Relaxed structures from a DFT study of Ru(acac)3 adsorbed on 4H-SiC(0001), with one OH on each top Si atom

They can include metastable forms and reference structures, such as a clean host or a free molecule. Learned potentials proposed many of the starting structures, and made any amorphous part.

A slab (C103H65O28RuSi88, net moment 1 μB), relaxed in r2SCAN+rVV10 with the first 66 atoms held:
285
Lattice="14.0911 0 0 -4.026 12.7843 0 0 0 35" pbc="T T F"
H 0 0 5
H 3.02 0.581 5
H 6.039 1.162 5
H 9.059 1.743 5
H 12.078 2.324 5
H 1.007 2.905 5
H 4.026 3.486 5
H 7.046 4.067 5
H 10.065 4.649 5
H -1.006 5.23 5
H 2.013 5.811 5
H 5.033 6.392 5
H 8.052 6.973 5
H 11.072 7.554 5
H 0 8.135 5
H 3.02 8.716 5
H 6.039 9.297 5
H 9.059 9.879 5
H -2.013 10.46 5
H 1.007 11.041 5
H 4.026 11.622 5
H 7.046 12.203 5
C 0 0 6.098
C 3.019 0.581 6.098
C 6.039 1.162 6.098
C 9.059 1.743 6.098
C 12.078 2.324 6.098
C 1.006 2.906 6.098
C 4.026 3.487 6.098
C 7.045 4.068 6.098
C 10.065 4.649 6.098
C -1.006 5.23 6.098
C 2.013 5.811 6.098
C 5.032 6.392 6.098
C 8.052 6.973 6.098
C 11.072 7.554 6.098
C 0 8.136 6.098
C 3.019 8.717 6.098
C 6.039 9.298 6.098
C 9.059 9.879 6.098
C -2.013 10.46 6.098
C 1.006 11.041 6.098
C 4.026 11.622 6.098
C 7.045 12.203 6.098
Si 9.394 0 6.729
Si 12.414 0.581 6.729
Si 1.342 1.162 6.729
Si 4.362 1.743 6.729
Si 7.381 2.324 6.729
Si 10.4 2.906 6.729
Si -0.671 3.487 6.729
Si 2.349 4.068 6.729
Si 5.368 4.649 6.729
Si 8.387 5.23 6.729
Si 11.407 5.811 6.729
Si 0.336 6.392 6.729
Si 3.355 6.973 6.729
Si 6.375 7.554 6.729
Si 9.394 8.136 6.729
Si -1.677 8.717 6.729
Si 1.342 9.298 6.729
Si 4.362 9.879 6.729
Si 7.381 10.46 6.729
Si 10.4 11.041 6.729
Si -0.671 11.622 6.729
Si 2.349 12.203 6.729
C 9.395 0 8.617
C 12.414 0.582 8.617
C 1.343 1.161 8.617
C 4.361 1.744 8.617
C 7.382 2.324 8.617
C 10.4 2.907 8.617
C -0.67 3.486 8.617
C 2.348 4.069 8.616
C 5.369 4.648 8.617
C 8.387 5.231 8.617
C 11.408 5.811 8.617
C 0.335 6.393 8.617
C 3.356 6.973 8.617
C 6.374 7.555 8.617
C 9.395 8.135 8.617
C -1.678 8.718 8.617
C 1.342 9.297 8.617
C 4.361 9.88 8.617
C 7.382 10.459 8.616
C 10.4 11.042 8.617
C -0.67 11.621 8.617
C 2.348 12.204 8.617
Si 0 0.001 9.247
Si 3.02 0.579 9.247
Si 6.038 1.163 9.245
Si 9.059 1.742 9.245
Si 12.077 2.325 9.245
Si 1.007 2.905 9.245
Si 4.025 3.488 9.245
Si 7.046 4.067 9.245
Si 10.064 4.65 9.245
Si -1.006 5.229 9.246
Si 2.012 5.812 9.245
Si 5.033 6.391 9.245
Si 8.051 6.974 9.245
Si 11.072 7.554 9.246
Si -0.002 8.137 9.246
Si 3.02 8.716 9.245
Si 6.038 9.299 9.245
Si 9.059 9.877 9.245
Si -2.014 10.462 9.248
Si 1.007 11.04 9.246
Si 4.025 11.623 9.245
Si 7.047 12.202 9.245
C 0 0.002 11.132
C 3.023 0.577 11.132
C 6.037 1.165 11.128
C 9.063 1.741 11.128
C 12.076 2.327 11.127
C 1.01 2.903 11.127
C 4.024 3.49 11.128
C 7.049 4.064 11.129
C 10.063 4.652 11.128
C -1.003 5.227 11.129
C 2.011 5.814 11.127
C 5.036 6.389 11.128
C 8.05 6.976 11.129
C 11.075 7.552 11.13
C -0.003 8.139 11.129
C 3.023 8.714 11.128
C 6.038 9.301 11.127
C 9.062 9.875 11.128
C -2.015 10.464 11.132
C 1.009 11.037 11.129
C 4.024 11.625 11.128
C 7.049 12.2 11.127
Si 7.714 0.586 11.763
Si 10.741 1.157 11.763
Si -0.339 1.748 11.763
Si 2.688 2.321 11.763
Si 5.7 2.91 11.764
Si 8.728 3.482 11.764
Si 11.738 4.072 11.762
Si 0.676 4.644 11.763
Si 3.687 5.235 11.764
Si 6.714 5.806 11.764
Si 9.726 6.397 11.764
Si -1.338 6.969 11.766
Si 1.673 7.558 11.761
Si 4.702 8.131 11.761
Si 7.713 8.721 11.763
Si 10.74 9.294 11.766
Si -0.339 9.883 11.768
Si 2.687 10.457 11.764
Si 5.7 11.045 11.762
Si 8.727 11.616 11.762
Si -2.351 12.206 11.773
Si 0.676 12.779 11.764
C 1.663 7.562 13.649
C 7.704 0.59 13.654
C 10.744 1.146 13.655
C -0.349 1.753 13.653
C 2.691 2.311 13.652
C 5.69 2.914 13.656
C 8.73 3.471 13.655
C 11.727 4.075 13.652
C 0.679 4.633 13.655
C 3.677 5.24 13.656
C 6.717 5.795 13.656
C 9.716 6.401 13.656
C -1.336 6.958 13.659
C 4.705 8.12 13.651
C 7.703 8.725 13.655
C 10.742 9.284 13.657
C -0.348 9.885 13.66
C 2.69 10.447 13.657
C 5.689 11.049 13.653
C 8.728 11.604 13.652
C -2.36 12.21 13.673
C 0.681 12.768 13.654
Si 14.065 0.007 14.262
Si 3.03 0.564 14.267
Si 6.021 1.168 14.261
Si 9.064 1.722 14.263
Si 12.058 2.332 14.263
Si 1.012 2.883 14.263
Si 4.005 3.494 14.263
Si 7.05 4.046 14.265
Si 10.045 4.656 14.264
Si -1.004 5.206 14.26
Si 1.993 5.82 14.263
Si 5.037 6.372 14.265
Si 8.031 6.98 14.264
Si 11.074 7.534 14.267
Si -0.018 8.139 14.27
Si 3.023 8.694 14.251
Si 6.018 9.304 14.262
Si 9.062 9.857 14.265
Si -2.03 10.46 14.279
Si 1.01 11.019 14.27
Si 4.006 11.63 14.265
Si 7.049 12.18 14.263
O 13.898 0.007 15.906
O 3.043 0.482 15.913
O 5.896 1.152 15.911
O 9.034 1.599 15.913
O 11.935 2.329 15.913
O 0.991 2.757 15.914
O 3.878 3.49 15.913
O 7.023 3.923 15.914
O 9.921 4.647 15.913
O -1.031 5.067 15.908
O 1.87 5.823 15.914
O 5.017 6.255 15.916
O 7.902 6.968 15.913
O 11.029 7.403 15.915
O -0.134 8.101 15.918
O 2.988 8.563 15.895
O 5.892 9.296 15.911
O 9.035 9.737 15.915
O -2.179 10.374 15.921
O 0.938 10.886 15.915
O 3.89 11.633 15.915
O 7.022 12.054 15.912
H 3.907 0.71 16.296
H 0.136 0.821 16.318
H 9.879 1.842 16.324
H 6.265 1.946 16.33
H 1.849 2.971 16.313
H 12.283 3.143 16.311
H 7.868 4.166 16.323
H 4.238 4.295 16.319
H -0.186 5.317 16.314
H 10.278 5.452 16.32
H 5.875 6.482 16.311
H 2.17 6.659 16.307
H 8.272 7.765 16.325
H 3.83 8.8 16.312
H 9.887 9.959 16.323
H 6.258 10.097 16.318
H 7.873 12.291 16.314
H 4.243 12.445 16.312
H -2.261 7.734 16.35
H 0.277 8.858 16.365
H 1.721 11.197 16.393
H -1.623 10.956 16.458
H 1.764 0.309 17.711
H 3.973 10.242 17.984
H -0.833 6.269 18.245
H 0.82 5.606 18.377
H 4.378 8.549 18.383
H -3.353 11.913 18.418
H 2.538 7.157 18.584
C 3.884 9.454 18.735
C -2.69 12.745 18.655
C 0.062 6.216 18.867
C 1.883 7.94 18.945
H 0.767 0.772 19.106
C 2.439 9.227 19.068
C 0.549 7.603 19.16
O -1.041 11.173 19.2
O 1.806 10.264 19.44
C -1.583 12.271 19.543
O -0.359 8.391 19.613
H 4.393 9.809 19.634
H -0.233 5.74 19.807
Ru 0.099 10.12 20.506
C 2.84 0.293 20.627
H 2.317 1.232 20.745
C 3.896 0.048 21.497
O -1.591 9.966 21.548
O 0.567 11.757 21.548
O 1.213 9.092 21.802
H 5.339 1.411 22.253
C 4.318 1.098 22.482
H 3.665 1.968 22.462
H 10.366 8.819 22.563
C -1.66 9.323 22.65
C 0.733 8.595 22.874
H 2.225 7.097 23.126
C -0.6 8.677 23.297
C 11.059 9.294 23.26
H 10.708 10.317 23.409
H 4.333 0.67 23.485
C 1.739 7.872 23.722
H 2.518 8.572 24.031
H -0.837 8.187 24.232
H 11.038 8.763 24.208
H 1.29 7.423 24.605

A slab (C103H65O28RuSi88, net moment 1 μB), relaxed in r2SCAN+rVV10 with the first 66 atoms held:
285
Lattice="14.0911 0 0 -4.026 12.7843 0 0 0 35" pbc="T T F"
H 0 0 5
H 3.02 0.581 5
H 6.039 1.162 5
H 9.059 1.743 5
H 12.078 2.324 5
H 1.007 2.905 5
H 4.026 3.486 5
H 7.046 4.067 5
H 10.065 4.649 5
H -1.006 5.23 5
H 2.013 5.811 5
H 5.033 6.392 5
H 8.052 6.973 5
H 11.072 7.554 5
H 0 8.135 5
H 3.02 8.716 5
H 6.039 9.297 5
H 9.059 9.879 5
H -2.013 10.46 5
H 1.007 11.041 5
H 4.026 11.622 5
H 7.046 12.203 5
C 0 0 6.098
C 3.019 0.581 6.098
C 6.039 1.162 6.098
C 9.059 1.743 6.098
C 12.078 2.324 6.098
C 1.006 2.906 6.098
C 4.026 3.487 6.098
C 7.045 4.068 6.098
C 10.065 4.649 6.098
C -1.006 5.23 6.098
C 2.013 5.811 6.098
C 5.032 6.392 6.098
C 8.052 6.973 6.098
C 11.072 7.554 6.098
C 0 8.136 6.098
C 3.019 8.717 6.098
C 6.039 9.298 6.098
C 9.059 9.879 6.098
C -2.013 10.46 6.098
C 1.006 11.041 6.098
C 4.026 11.622 6.098
C 7.045 12.203 6.098
Si 9.394 0 6.729
Si 12.414 0.581 6.729
Si 1.342 1.162 6.729
Si 4.362 1.743 6.729
Si 7.381 2.324 6.729
Si 10.4 2.906 6.729
Si -0.671 3.487 6.729
Si 2.349 4.068 6.729
Si 5.368 4.649 6.729
Si 8.387 5.23 6.729
Si 11.407 5.811 6.729
Si 0.336 6.392 6.729
Si 3.355 6.973 6.729
Si 6.375 7.554 6.729
Si 9.394 8.136 6.729
Si -1.677 8.717 6.729
Si 1.342 9.298 6.729
Si 4.362 9.879 6.729
Si 7.381 10.46 6.729
Si 10.4 11.041 6.729
Si -0.671 11.622 6.729
Si 2.349 12.203 6.729
C 9.395 -0.001 8.617
C 12.413 0.582 8.617
C 1.343 1.161 8.617
C 4.361 1.744 8.617
C 7.382 2.324 8.617
C 10.4 2.906 8.617
C -0.67 3.486 8.617
C 2.348 4.068 8.617
C 5.369 4.648 8.617
C 8.387 5.231 8.617
C 11.408 5.81 8.617
C 0.335 6.393 8.617
C 3.356 6.972 8.617
C 6.374 7.555 8.617
C 9.395 8.135 8.617
C -1.678 8.717 8.617
C 1.343 9.297 8.617
C 4.361 9.879 8.617
C 7.382 10.459 8.617
C 10.4 11.042 8.617
C -0.67 11.621 8.617
C 2.348 12.204 8.617
Si -0.001 0.001 9.245
Si 3.021 0.58 9.245
Si 6.038 1.163 9.245
Si 9.059 1.742 9.245
Si 12.077 2.325 9.245
Si 1.007 2.904 9.245
Si 4.025 3.488 9.245
Si 7.046 4.066 9.245
Si 10.064 4.65 9.245
Si -1.006 5.229 9.245
Si 2.012 5.812 9.246
Si 5.033 6.391 9.245
Si 8.051 6.974 9.245
Si 11.072 7.553 9.246
Si -0.001 8.136 9.245
Si 3.02 8.715 9.246
Si 6.038 9.298 9.245
Si 9.06 9.877 9.246
Si -2.014 10.46 9.246
Si 1.007 11.039 9.245
Si 4.025 11.623 9.245
Si 7.046 12.202 9.245
C -0.002 0.002 11.128
C 3.023 0.578 11.128
C 6.037 1.164 11.128
C 9.062 1.739 11.128
C 12.076 2.327 11.128
C 1.01 2.902 11.129
C 4.024 3.49 11.129
C 7.049 4.064 11.128
C 10.063 4.651 11.129
C -1.003 5.226 11.128
C 2.011 5.813 11.129
C 5.036 6.388 11.129
C 8.05 6.976 11.128
C 11.075 7.551 11.129
C -0.002 8.138 11.128
C 3.023 8.713 11.129
C 6.037 9.3 11.129
C 9.063 9.875 11.129
C -2.015 10.462 11.13
C 1.01 11.037 11.128
C 4.024 11.625 11.128
C 7.049 12.2 11.128
Si 7.713 0.584 11.764
Si 10.741 1.157 11.763
Si -0.339 1.747 11.763
Si 2.689 2.32 11.764
Si 5.701 2.909 11.762
Si 8.728 3.481 11.763
Si 11.739 4.071 11.764
Si 0.675 4.643 11.765
Si 3.687 5.234 11.765
Si 6.714 5.806 11.763
Si 9.726 6.396 11.764
Si -1.338 6.968 11.764
Si 1.673 7.557 11.764
Si 4.701 8.13 11.764
Si 7.713 8.72 11.763
Si 10.741 9.292 11.767
Si -0.338 9.881 11.765
Si 2.688 10.455 11.764
Si 5.7 11.045 11.763
Si 8.728 11.617 11.763
Si -2.352 12.208 11.763
Si 0.675 12.779 11.764
C 7.703 0.588 13.656
C 10.743 1.146 13.655
C -0.35 1.75 13.654
C 2.692 2.309 13.656
C 5.691 2.912 13.653
C 8.73 3.47 13.655
C 11.729 4.074 13.655
C 0.677 4.632 13.656
C 3.677 5.239 13.657
C 6.717 5.794 13.655
C 9.716 6.4 13.656
C -1.335 6.956 13.654
C 1.662 7.561 13.655
C 4.704 8.119 13.656
C 7.703 8.723 13.655
C 10.744 9.281 13.661
C -0.347 9.884 13.657
C 2.691 10.444 13.654
C 5.69 11.048 13.655
C 8.73 11.606 13.655
C -2.362 12.213 13.653
C 0.678 12.768 13.655
Si 14.071 0.005 14.263
Si 3.025 0.559 14.264
Si 6.019 1.167 14.263
Si 9.063 1.72 14.264
Si 12.057 2.33 14.265
Si 1.009 2.882 14.262
Si 4.008 3.492 14.261
Si 7.05 4.044 14.263
Si 10.044 4.654 14.264
Si -1.004 5.207 14.265
Si 1.991 5.817 14.268
Si 5.037 6.37 14.264
Si 8.032 6.978 14.263
Si 11.078 7.529 14.269
Si -0.021 8.139 14.271
Si 3.021 8.694 14.259
Si 6.019 9.303 14.263
Si 9.061 9.856 14.263
Si -2.03 10.467 14.261
Si 1.011 11.018 14.268
Si 4.005 11.627 14.265
Si 7.049 12.181 14.263
O 2.998 0.437 15.914
O 5.893 1.156 15.912
O 9.033 1.597 15.913
O 11.931 2.32 15.914
O 0.982 2.744 15.91
O 3.901 3.49 15.913
O 7.024 3.925 15.913
O 9.913 4.639 15.913
O -1.053 5.081 15.913
O 1.854 5.78 15.911
O 5.025 6.248 15.918
O 7.901 6.97 15.914
O 11.049 7.394 15.915
O -0.166 8.087 15.914
O 2.986 8.575 15.903
O 5.897 9.298 15.913
O 9.017 9.735 15.913
O -2.146 10.475 15.909
O 0.975 10.902 15.914
O 3.885 11.618 15.915
O 7.02 12.061 15.913
O 9.914 12.776 15.912
H 3.848 0.667 16.322
H 0.222 0.788 16.324
H 9.876 1.848 16.323
H 6.258 1.955 16.323
H 1.819 3.003 16.323
H 12.288 3.124 16.324
H 7.872 4.162 16.319
H 4.289 4.292 16.3
H 10.294 5.429 16.328
H 5.887 6.471 16.304
H -2.189 7.585 16.338
H 8.265 7.771 16.323
H 3.821 8.837 16.319
H 9.838 10.028 16.337
H 6.259 10.102 16.317
H 1.81 11.154 16.337
H -1.754 11.265 16.313
H 7.862 12.317 16.321
H 4.246 12.422 16.321
H -0.253 5.407 16.353
H 2.22 6.544 16.384
H 0.218 8.834 16.396
H -2.853 9.365 17.779
H 0.991 4.024 18.224
H 2.768 4.145 18.209
H 4.686 8.351 18.227
H 3.66 9.812 18.326
H 3.661 6.284 18.438
C 1.869 4.342 18.789
H 10.372 8.214 18.783
C 3.963 8.894 18.833
C 10.864 9.19 18.788
C 2.774 6.681 18.915
H 10.14 9.958 19.054
C 1.731 5.788 19.16
C 2.756 8.067 19.168
O -1.132 8.351 19.397
H 1.892 3.748 19.706
O 0.607 6.079 19.706
O 1.788 8.707 19.681
C -2.062 9.149 19.73
H 4.444 9.19 19.769
Ru 0.31 7.785 20.695
C -2.056 9.989 20.858
H -2.903 10.65 20.974
O -1.166 6.876 21.678
O 0.04 9.406 21.829
C -1.025 10.117 21.785
O 1.749 7.227 21.959
H 11.462 4.869 22.532
C -0.96 6.173 22.724
H -0.259 11.868 22.716
C -1.096 11.178 22.843
H -2.029 11.736 22.807
C 1.52 6.484 22.971
H 3.494 5.707 23.156
C 11.896 5.529 23.285
C 0.275 5.968 23.352
H 11.152 6.298 23.502
C 2.737 6.17 23.793
H -0.982 10.716 23.826
H 12.1 4.958 24.188
H 0.264 5.346 24.237
H 3.165 7.1 24.173
H 2.514 5.51 24.628

A slab (C103H65O28RuSi88, net moment 1 μB), relaxed in r2SCAN+rVV10 with the first 66 atoms held:
285
Lattice="14.0911 0 0 -4.026 12.7843 0 0 0 35" pbc="T T F"
H 0 0 5
H 3.02 0.581 5
H 6.039 1.162 5
H 9.059 1.743 5
H 12.078 2.324 5
H 1.007 2.905 5
H 4.026 3.486 5
H 7.046 4.067 5
H 10.065 4.649 5
H -1.006 5.23 5
H 2.013 5.811 5
H 5.033 6.392 5
H 8.052 6.973 5
H 11.072 7.554 5
H 0 8.135 5
H 3.02 8.716 5
H 6.039 9.297 5
H 9.059 9.879 5
H -2.013 10.46 5
H 1.007 11.041 5
H 4.026 11.622 5
H 7.046 12.203 5
C 0 0 6.098
C 3.019 0.581 6.098
C 6.039 1.162 6.098
C 9.059 1.743 6.098
C 12.078 2.324 6.098
C 1.006 2.906 6.098
C 4.026 3.487 6.098
C 7.045 4.068 6.098
C 10.065 4.649 6.098
C -1.006 5.23 6.098
C 2.013 5.811 6.098
C 5.032 6.392 6.098
C 8.052 6.973 6.098
C 11.072 7.554 6.098
C 0 8.136 6.098
C 3.019 8.717 6.098
C 6.039 9.298 6.098
C 9.059 9.879 6.098
C -2.013 10.46 6.098
C 1.006 11.041 6.098
C 4.026 11.622 6.098
C 7.045 12.203 6.098
Si 9.394 0 6.729
Si 12.414 0.581 6.729
Si 1.342 1.162 6.729
Si 4.362 1.743 6.729
Si 7.381 2.324 6.729
Si 10.4 2.906 6.729
Si -0.671 3.487 6.729
Si 2.349 4.068 6.729
Si 5.368 4.649 6.729
Si 8.387 5.23 6.729
Si 11.407 5.811 6.729
Si 0.336 6.392 6.729
Si 3.355 6.973 6.729
Si 6.375 7.554 6.729
Si 9.394 8.136 6.729
Si -1.677 8.717 6.729
Si 1.342 9.298 6.729
Si 4.362 9.879 6.729
Si 7.381 10.46 6.729
Si 10.4 11.041 6.729
Si -0.671 11.622 6.729
Si 2.349 12.203 6.729
C 9.395 -0.001 8.617
C 12.413 0.582 8.616
C 1.343 1.161 8.616
C 4.361 1.745 8.617
C 7.381 2.324 8.617
C 10.4 2.907 8.616
C -0.671 3.486 8.616
C 2.348 4.068 8.617
C 5.368 4.648 8.617
C 8.386 5.231 8.617
C 11.408 5.811 8.617
C 0.336 6.393 8.618
C 3.356 6.972 8.617
C 6.373 7.554 8.617
C 9.395 8.135 8.617
C -1.678 8.717 8.617
C 1.342 9.298 8.617
C 4.361 9.879 8.616
C 7.382 10.459 8.616
C 10.4 11.041 8.617
C -0.671 11.621 8.617
C 2.348 12.204 8.617
Si -0.001 0.001 9.245
Si 3.02 0.58 9.246
Si 6.037 1.164 9.246
Si 9.059 1.743 9.245
Si 12.077 2.326 9.244
Si 1.007 2.904 9.244
Si 4.025 3.488 9.248
Si 7.045 4.066 9.246
Si 10.064 4.65 9.245
Si -1.006 5.229 9.245
Si 2.014 5.811 9.248
Si 5.033 6.39 9.248
Si 8.051 6.974 9.246
Si 11.072 7.553 9.245
Si -0.001 8.136 9.245
Si 3.02 8.715 9.244
Si 6.038 9.298 9.244
Si 9.059 9.877 9.246
Si -2.014 10.461 9.246
Si 1.007 11.04 9.246
Si 4.025 11.623 9.244
Si 7.047 12.202 9.244
C 14.089 0.002 11.128
C 3.022 0.578 11.129
C 6.036 1.165 11.129
C 9.062 1.741 11.127
C 12.076 2.327 11.127
C 1.008 2.902 11.125
C 4.024 3.489 11.133
C 7.047 4.064 11.129
C 10.063 4.652 11.127
C -1.003 5.227 11.127
C 2.014 5.812 11.133
C 5.035 6.387 11.133
C 8.051 6.976 11.129
C 11.076 7.551 11.129
C -0.002 8.139 11.128
C 3.023 8.713 11.126
C 6.038 9.3 11.126
C 9.062 9.875 11.129
C -2.015 10.462 11.129
C 1.009 11.039 11.129
C 4.024 11.624 11.127
C 7.049 12.2 11.127
Si 7.713 0.585 11.759
Si 10.741 1.158 11.762
Si -0.34 1.747 11.762
Si 2.686 2.32 11.763
Si 5.7 2.908 11.769
Si 8.726 3.484 11.762
Si 11.739 4.072 11.762
Si 0.675 4.642 11.762
Si 3.689 5.231 11.778
Si 6.715 5.806 11.766
Si 9.727 6.396 11.763
Si -1.337 6.968 11.763
Si 1.675 7.559 11.762
Si 4.701 8.131 11.763
Si 7.713 8.72 11.764
Si 10.741 9.292 11.764
Si -0.339 9.883 11.764
Si 2.686 10.454 11.762
Si 5.701 11.044 11.759
Si 8.727 11.617 11.763
Si -2.352 12.207 11.764
Si 0.675 12.781 11.767
C 7.705 0.587 13.647
C 2.687 2.309 13.649
C 4.703 8.122 13.65
C 5.691 11.047 13.649
C 10.742 1.147 13.655
C -0.351 1.75 13.653
C 5.695 2.909 13.663
C 8.729 3.474 13.654
C 11.729 4.075 13.652
C 0.676 4.63 13.651
C 3.681 5.23 13.681
C 6.721 5.796 13.655
C 9.719 6.4 13.655
C -1.334 6.957 13.656
C 1.664 7.562 13.652
C 7.703 8.723 13.657
C 10.743 9.281 13.657
C -0.349 9.887 13.656
C 2.687 10.443 13.654
C 8.729 11.606 13.655
C -2.364 12.21 13.656
C 0.677 12.772 13.661
Si 14.069 0.006 14.263
Si 3.019 0.561 14.265
Si 6.026 1.164 14.274
Si 9.06 1.724 14.251
Si 12.057 2.331 14.266
Si 1.01 2.881 14.262
Si 4.012 3.475 14.283
Si 7.049 4.048 14.27
Si 10.046 4.654 14.262
Si -1.003 5.206 14.262
Si 1.988 5.815 14.261
Si 5.044 6.376 14.275
Si 8.036 6.978 14.264
Si 11.077 7.531 14.264
Si -0.019 8.142 14.263
Si 3.024 8.693 14.261
Si 6.018 9.303 14.262
Si 9.062 9.856 14.264
Si -2.034 10.466 14.264
Si 1.008 11.022 14.268
Si 4.005 11.624 14.25
Si 7.047 12.181 14.26
O 13.939 0 15.913
O 2.976 0.425 15.915
O 5.909 1.103 15.92
O 8.987 1.61 15.896
O 11.937 2.328 15.914
O 0.986 2.758 15.912
O 3.841 3.333 15.913
O 6.986 3.928 15.914
O 9.925 4.639 15.913
O -1.029 5.083 15.911
O 1.813 5.828 15.904
O 5.055 6.321 15.915
O 7.929 6.972 15.917
O 11.056 7.408 15.916
O -0.143 8.146 15.914
O 3.005 8.565 15.913
O 5.901 9.312 15.914
O 9.04 9.735 15.915
O -2.159 10.461 15.915
O 0.963 10.893 15.918
O 3.889 11.617 15.897
O 7.021 12.054 15.911
H 0.206 0.807 16.316
H 3.779 0.763 16.341
H 1.85 2.944 16.314
H 12.314 3.126 16.317
H -0.177 5.321 16.312
H 10.313 5.43 16.319
H 5.924 6.501 16.307
H 2.17 6.635 16.307
H -2.184 7.65 16.316
H 8.287 7.782 16.315
H 3.865 8.787 16.303
H 0.206 8.963 16.307
H 9.889 9.983 16.316
H 6.259 10.129 16.297
H -1.793 11.268 16.311
H 7.865 12.313 16.315
H 4.247 12.428 16.29
H 6.444 1.745 16.412
H 9.734 2.016 16.36
H 7.793 4.195 16.377
H 1.755 11.244 16.356
H 4.526 3.606 16.543
H 3.159 5.102 17.657
H 9.53 0.252 17.893
H 3.752 6.683 18.229
H 4.825 11.47 18.407
O 5.096 3.738 18.53
C 3.691 5.619 18.451
H -0.73 12.212 18.624
C 4.889 12.532 18.636
O 7.536 1.657 18.665
C 5.03 5.005 18.686
C 7.567 0.39 18.774
H 9.214 6.056 18.797
H 2.545 11.298 18.899
H 5.986 6.883 18.963
C 2.42 12.364 19.033
C 6.112 5.814 19.073
H 0.283 10.853 19.146
C 5.178 0.031 19.39
H 3.125 5.48 19.38
C -0.014 11.874 19.378
C 7.349 5.36 19.522
H 8.205 7.339 19.477
C 8.512 6.303 19.599
H 5.387 12.653 19.604
O 4.886 1.228 19.755
Ru 6.248 2.693 19.854
O 7.612 4.159 19.893
H -0.526 11.906 20.341
H 9.039 6.173 20.546
O 5.08 3.672 21.138
O 7.274 1.719 21.255
C 5.183 3.54 22.404
C 7.062 1.883 22.505
H 3.188 4.076 22.914
H 4.322 5.417 22.917
H 7.864 0.017 23.143
C 6.097 2.719 23.075
H 9.005 1.351 23.19
C 4.205 4.366 23.188
C 7.967 1.076 23.39
H 6.051 2.733 24.155
H 4.334 4.252 24.261
H 7.753 1.224 24.445
